Relaxed crystal structures

LiTi4O8 (Cm), relaxed in r2SCAN:
{"group": "Cm", "cell": {"a": 12.275, "b": 3.823, "c": 6.559, "beta": 106.61}, "sites": [["Li", "2a", 0, 0, 0], ["Ti", "2a", 0.1256, 0, 0.7065], ["Ti", "2a", 0.2248, 0, 0.2908], ["Ti", "2a", 0.4212, 0, 0.6939], ["Ti", "2a", 0.5261, 0, 0.2976], ["O", "2a", 0.0563, 0, 0.3227], ["O", "2a", 0.1714, 0, 0.9887], ["O", "2a", 0.2628, 0, 0.6273], ["O", "2a", 0.3816, 0, 0.3598], ["O", "2a", 0.4652, 0, 0.9991], ["O", "2a", 0.5846, 0, 0.641], ["O", "2a", 0.6896, 0, 0.3001], ["O", "2a", 0.9575, 0, 0.6986]]}

LiTi4O8 (F-43m), relaxed in r2SCAN:
{"group": "F-43m", "cell": {"a": 8.373}, "sites": [["Li", "4a", 0, 0, 0], ["Ti", "16e", 0.3764, 0.3764, 0.3764], ["O", "16e", 0.1382, 0.1382, 0.1382], ["O", "16e", 0.6096, 0.6096, 0.6096]]}
